Relaxed structures: PbHfO3/PbTiO3 on KTaO3(001)

Each layer is strained to the substrate's lattice, and an alloy is one ordered cell. In a superlattice, the layers' middles were held while the interfaces relaxed.

A superlattice of the two layers (Hf11O72Pb24Ti13), relaxed in r2SCAN:
120
Lattice="5.643 0 0 0 5.643 0 0 -0.1323 48.5215" pbc="T T T"
O 1.323 1.602 0.014
O 1.562 4.336 0.021
Ti 2.818 2.747 0.125
Hf 5.639 5.592 0.109
O 4.131 1.43 0.199
O 4.221 4.174 0.213
Pb 0.029 2.694 2.122
O 2.659 2.875 2.117
Pb 2.813 5.454 2.087
O 0.147 0.092 2.173
O 3.903 4.538 4.129
O 4.57 1.728 4.155
Hf 2.818 2.776 4.232
O 1.097 3.897 4.311
Hf 0.004 5.611 4.259
O 1.72 1.08 4.367
O 3.003 2.83 6.342
Pb 5.591 2.781 6.345
Pb 2.873 5.571 6.352
O 5.459 5.595 6.355
O 1.092 1.681 8.365
O 1.73 4.502 8.365
O 3.913 1.044 8.548
Hf 2.821 2.773 8.456
O 4.551 3.866 8.548
Hf 0 5.595 8.456
Pb 0.055 2.761 10.57
O 2.646 2.761 10.57
O 0.176 5.583 10.57
Pb 2.766 5.583 10.57
O 4.551 1.657 12.593
O 3.913 4.478 12.593
Hf 2.821 2.749 12.684
Hf 0 5.571 12.684
O 1.73 1.02 12.776
O 1.092 3.842 12.776
O 2.997 2.737 14.798
Pb 5.588 2.737 14.798
Pb 2.877 5.559 14.798
O 5.467 5.559 14.798
O 1.094 1.633 16.794
O 1.726 4.454 16.831
Hf 2.82 2.73 16.904
Hf 0 5.552 16.904
O 3.911 0.997 16.988
O 4.546 3.824 17.003
O 2.645 2.646 19.015
Pb 0.048 2.721 19.03
O 0.181 5.569 19.013
Pb 2.773 5.586 19.01
O 4.537 1.593 21.045
O 3.943 4.407 21.024
Hf 2.828 2.726 21.113
Hf 0 5.545 21.112
O 1.75 0.956 21.214
O 1.08 3.778 21.174
O 2.899 2.592 23.229
O 5.582 5.395 23.228
Pb 2.802 0.076 23.264
Pb 0.014 2.894 23.263
O 1.421 1.187 25.12
O 1.41 4.009 25.132
Ti 5.637 0.014 25.176
O 4.222 1.186 25.234
Ti 2.835 2.838 25.176
O 4.255 4.006 25.242
Pb 2.803 0.14 27.139
O 2.737 2.56 27.133
Pb 0.026 2.962 27.139
O 0.091 5.388 27.132
O 4.221 1.195 29.016
O 4.247 4.017 29.013
Ti 5.632 0.018 29.082
Ti 2.838 2.839 29.081
O 1.422 1.185 29.158
O 1.403 4.006 29.155
Pb 2.806 0.064 31.036
O 2.943 2.602 31.026
Pb 0.02 2.886 31.036
O 5.523 5.422 31.026
O 1.41 1.279 32.861
O 1.411 4.1 32.861
Ti 2.821 2.689 32.973
Ti 0 5.511 32.973
O 4.232 1.278 33.085
O 4.233 4.1 33.085
O 2.675 2.689 34.916
Pb 5.624 2.69 34.916
O 0.147 5.51 34.916
Pb 2.841 5.511 34.916
O 4.232 1.278 36.748
O 4.233 4.1 36.748
Ti 2.821 2.689 36.86
Ti 0 5.511 36.86
O 1.41 1.279 36.972
O 1.411 4.1 36.972
Pb 0.019 2.689 38.804
O 2.968 2.689 38.804
Pb 2.802 5.51 38.804
O 5.496 5.511 38.804
O 1.401 1.366 40.653
O 1.418 4.187 40.651
Ti 5.629 5.38 40.739
O 4.233 1.341 40.83
Ti 2.839 2.557 40.752
O 4.231 4.165 40.83
O 0.109 -0.012 42.695
Pb 0.032 2.425 42.691
O 2.71 2.814 42.7
Pb 2.806 5.237 42.696
O 4.245 1.369 44.568
O 4.219 4.187 44.584
Ti 5.637 5.364 44.633
O 1.389 1.385 44.713
Ti 2.835 2.534 44.671
O 1.424 4.199 44.726
O 5.543 0.006 46.561
Pb 0.02 2.461 46.565
O 2.917 2.793 46.611
Pb 2.813 5.221 46.595
